Relaxed structures from a DFT study of C2H4 adsorbed on Si-terminated IrSi(011) (axes b < a < c)

They can include metastable forms and reference structures, such as a clean host or a free molecule. Learned potentials proposed many of the starting structures, and made any amorphous part.

A slab (C2H4Ir48Si48), relaxed in rev-vdW-DF2 with the first 48 atoms held:
102
Lattice="13.176 0 0 -5.5698 11.9409 0 0 0 22.5" pbc="T T F"
Si 6.923 2.416 6
Si -0.296 2.818 6
Si 2.237 5.401 6
Si 8.194 5.803 6
Si -2.449 8.386 6
Si 3.507 8.788 6
Si 6.04 11.371 6
Si -1.179 11.774 6
Ir 0.398 0.6 6.788
Ir 4.62 2.107 6.788
Ir 8.888 3.585 6.788
Ir -0.066 5.092 6.788
Ir 4.201 6.571 6.788
Ir 8.423 8.078 6.788
Ir -0.485 9.556 6.788
Ir 3.737 11.063 6.788
Ir 6.696 0.194 7.05
Ir 10.963 1.672 7.05
Ir 2.009 3.179 7.05
Ir 6.277 4.657 7.05
Ir -2.677 6.164 7.05
Ir 1.59 7.643 7.05
Ir 5.812 9.15 7.05
Ir -3.096 10.628 7.05
Si 2.703 0.961 7.837
Si 8.66 1.364 7.837
Si 11.193 3.947 7.837
Si 3.973 4.349 7.837
Si 6.506 6.932 7.837
Si -0.713 7.334 7.837
Si 1.82 9.917 7.837
Si 7.777 10.319 7.837
Si 12.434 0.724 8.916
Si 5.215 1.126 8.916
Si 7.747 3.709 8.916
Si 0.528 4.111 8.916
Si 3.061 6.694 8.916
Si 9.018 7.096 8.916
Si -1.625 9.68 8.916
Si 4.331 10.082 8.916
Ir 10.131 0.415 9.704
Ir 1.222 1.894 9.704
Ir 5.444 3.401 9.704
Ir 9.712 4.879 9.704
Ir 0.758 6.386 9.704
Ir 5.025 7.864 9.704
Ir -3.929 9.371 9.704
Ir 0.339 10.849 9.704
Ir 7.521 1.497 9.907
Ir -1.377 2.972 9.901
Ir 2.836 4.488 9.911
Ir 7.119 5.96 9.901
Ir 2.43 8.945 9.909
Ir 6.641 10.456 9.913
Ir -2.258 11.931 9.91
Ir -1.848 7.471 9.961
Si 3.512 2.269 10.741
Si 9.507 2.655 10.725
Si -1.191 5.255 10.742
Si 4.822 5.639 10.728
Si 7.318 8.238 10.738
Si 0.153 8.623 10.731
Si -4.55 11.605 10.739
Si 2.631 11.224 10.752
Si 0.109 2.135 11.87
Si 6.137 2.484 11.875
Si 8.666 5.094 11.906
Si 1.453 5.479 11.877
Si 3.917 8.116 11.882
Si -3.227 8.467 11.873
Si -0.768 11.099 11.884
Si 5.257 11.439 11.885
Ir 10.972 1.837 12.541
Ir 6.855 0.28 12.597
Ir 2.16 3.272 12.577
Ir 6.312 4.832 12.551
Ir 1.617 7.809 12.589
Ir 5.967 9.236 12.597
Ir -3.074 10.805 12.589
Ir -2.585 6.279 12.737
Ir 4.201 1.349 12.808
Ir 8.372 2.865 12.756
Ir -0.516 4.311 12.763
Ir 3.697 5.859 12.791
Ir 7.997 7.322 12.793
Ir -0.985 8.841 12.772
Ir 3.321 10.3 12.816
Ir 7.497 11.838 12.799
Si 9.11 0.649 13.425
Si 1.865 1.06 13.408
Si 4.424 3.632 13.402
Si -0.256 6.586 13.394
Si 5.666 7.016 13.402
Si 8.216 9.605 13.405
Si 0.979 10.004 13.409
Si 10.374 3.951 13.633
C 10.015 6.134 14.855
H 8.94 6.372 14.925
C 10.263 4.707 15.358
H -2.607 6.917 15.388
H -1.933 4.609 15.853
H 9.481 4.318 16.026

A slab (C2H4Ir48Si48), relaxed in rev-vdW-DF2 with the first 48 atoms held:
102
Lattice="13.176 0 0 -5.5698 11.9409 0 0 0 22.5" pbc="T T F"
Si 6.923 2.416 6
Si -0.296 2.818 6
Si 2.237 5.401 6
Si 8.194 5.803 6
Si -2.449 8.386 6
Si 3.507 8.788 6
Si 6.04 11.371 6
Si -1.179 11.774 6
Ir 0.398 0.6 6.788
Ir 4.62 2.107 6.788
Ir 8.888 3.585 6.788
Ir -0.066 5.092 6.788
Ir 4.201 6.571 6.788
Ir 8.423 8.078 6.788
Ir -0.485 9.556 6.788
Ir 3.737 11.063 6.788
Ir 6.696 0.194 7.05
Ir 10.963 1.672 7.05
Ir 2.009 3.179 7.05
Ir 6.277 4.657 7.05
Ir -2.677 6.164 7.05
Ir 1.59 7.643 7.05
Ir 5.812 9.15 7.05
Ir -3.096 10.628 7.05
Si 2.703 0.961 7.837
Si 8.66 1.364 7.837
Si 11.193 3.947 7.837
Si 3.973 4.349 7.837
Si 6.506 6.932 7.837
Si -0.713 7.334 7.837
Si 1.82 9.917 7.837
Si 7.777 10.319 7.837
Si 12.434 0.724 8.916
Si 5.215 1.126 8.916
Si 7.747 3.709 8.916
Si 0.528 4.111 8.916
Si 3.061 6.694 8.916
Si 9.018 7.096 8.916
Si -1.625 9.68 8.916
Si 4.331 10.082 8.916
Ir 10.131 0.415 9.704
Ir 1.222 1.894 9.704
Ir 5.444 3.401 9.704
Ir 9.712 4.879 9.704
Ir 0.758 6.386 9.704
Ir 5.025 7.864 9.704
Ir -3.929 9.371 9.704
Ir 0.339 10.849 9.704
Ir 7.517 1.498 9.903
Ir -1.376 2.968 9.898
Ir 2.836 4.49 9.899
Ir 7.108 5.958 9.912
Ir -1.852 7.469 9.908
Ir 2.425 8.94 9.91
Ir -2.249 11.929 9.897
Ir 6.669 10.494 9.983
Si 3.511 2.273 10.713
Si 9.486 2.66 10.718
Si -1.173 5.248 10.722
Si 4.818 5.629 10.741
Si 7.314 8.234 10.743
Si 0.133 8.612 10.73
Si 2.618 11.217 10.73
Si -4.516 11.625 10.723
Si 0.116 2.053 11.905
Si 6.122 2.479 11.879
Si 8.57 5.103 11.882
Si 1.437 5.447 11.873
Si 3.886 8.073 11.888
Si -3.258 8.426 11.878
Si -0.803 11.042 11.865
Si 5.18 11.379 11.865
Ir 10.925 1.808 12.504
Ir 2.148 3.22 12.523
Ir -3.129 10.786 12.514
Ir 6.819 0.252 12.554
Ir 6.267 4.803 12.595
Ir -2.531 6.213 12.561
Ir 1.58 7.781 12.583
Ir 5.931 9.173 12.589
Ir 4.181 1.287 12.738
Ir 8.351 2.856 12.79
Ir -0.499 4.268 12.765
Ir 3.662 5.822 12.788
Ir 7.99 7.285 12.797
Ir -1.025 8.81 12.776
Ir 3.273 10.262 12.799
Ir 7.354 11.755 12.782
Si 9.051 0.614 13.4
Si 4.372 3.569 13.408
Si 10.341 4.003 13.38
Si -0.29 6.558 13.405
Si 5.636 6.982 13.421
Si 8.212 9.567 13.421
Si 0.94 9.978 13.41
Si 1.928 0.994 13.565
C -0.232 0.565 14.836
H 12.315 1.463 14.866
C 1.184 0.863 15.297
H 6.864 11.682 15.355
H 1.655 0.005 15.803
H 1.281 1.764 15.919

A slab (C2H4Ir48Si48), relaxed in rev-vdW-DF2 with the first 48 atoms held:
102
Lattice="13.176 0 0 -5.5698 11.9409 0 0 0 22.5" pbc="T T F"
Si 6.923 2.416 6
Si -0.296 2.818 6
Si 2.237 5.401 6
Si 8.194 5.803 6
Si -2.449 8.386 6
Si 3.507 8.788 6
Si 6.04 11.371 6
Si -1.179 11.774 6
Ir 0.398 0.6 6.788
Ir 4.62 2.107 6.788
Ir 8.888 3.585 6.788
Ir -0.066 5.092 6.788
Ir 4.201 6.571 6.788
Ir 8.423 8.078 6.788
Ir -0.485 9.556 6.788
Ir 3.737 11.063 6.788
Ir 6.696 0.194 7.05
Ir 10.963 1.672 7.05
Ir 2.009 3.179 7.05
Ir 6.277 4.657 7.05
Ir -2.677 6.164 7.05
Ir 1.59 7.643 7.05
Ir 5.812 9.15 7.05
Ir -3.096 10.628 7.05
Si 2.703 0.961 7.837
Si 8.66 1.364 7.837
Si 11.193 3.947 7.837
Si 3.973 4.349 7.837
Si 6.506 6.932 7.837
Si -0.713 7.334 7.837
Si 1.82 9.917 7.837
Si 7.777 10.319 7.837
Si 12.434 0.724 8.916
Si 5.215 1.126 8.916
Si 7.747 3.709 8.916
Si 0.528 4.111 8.916
Si 3.061 6.694 8.916
Si 9.018 7.096 8.916
Si -1.625 9.68 8.916
Si 4.331 10.082 8.916
Ir 10.131 0.415 9.704
Ir 1.222 1.894 9.704
Ir 5.444 3.401 9.704
Ir 9.712 4.879 9.704
Ir 0.758 6.386 9.704
Ir 5.025 7.864 9.704
Ir -3.929 9.371 9.704
Ir 0.339 10.849 9.704
Ir 7.522 1.499 9.915
Ir -1.379 2.973 9.902
Ir 2.835 4.489 9.906
Ir 7.113 5.962 9.91
Ir 2.435 8.945 9.896
Ir 6.64 10.456 9.912
Ir -2.259 11.93 9.908
Ir -1.853 7.468 9.951
Si 3.515 2.27 10.735
Si 9.501 2.651 10.729
Si -1.166 5.256 10.741
Si 4.812 5.638 10.734
Si 7.308 8.241 10.745
Si 0.168 8.61 10.697
Si 2.625 11.225 10.747
Si -4.555 11.606 10.739
Si 0.104 2.125 11.874
Si 6.138 2.486 11.883
Si 8.595 5.136 11.881
Si 1.418 5.498 11.908
Si 3.912 8.109 11.878
Si -3.259 8.457 11.859
Si -0.773 11.104 11.881
Si 5.249 11.43 11.882
Ir 6.841 0.277 12.605
Ir 10.975 1.822 12.559
Ir 2.151 3.268 12.563
Ir 6.286 4.827 12.57
Ir 1.606 7.819 12.558
Ir 5.956 9.232 12.604
Ir -3.081 10.795 12.575
Ir -2.559 6.277 12.698
Ir -1.008 8.823 12.682
Ir 4.191 1.345 12.803
Ir 8.379 2.878 12.795
Ir -0.487 4.322 12.764
Ir 3.674 5.859 12.794
Ir 7.982 7.317 12.811
Ir 3.304 10.293 12.804
Ir 7.491 11.828 12.801
Si 9.097 0.63 13.407
Si 1.861 1.051 13.406
Si 4.404 3.628 13.403
Si 10.38 4.006 13.355
Si 5.647 7.015 13.42
Si 8.211 9.599 13.414
Si 0.953 9.975 13.408
Si -0.237 6.612 13.613
C -2.468 6.716 14.867
H -2.83 7.749 14.943
C -1.01 6.601 15.349
H 10.011 6.06 15.403
H -0.809 5.654 15.871
H -0.704 7.443 15.989
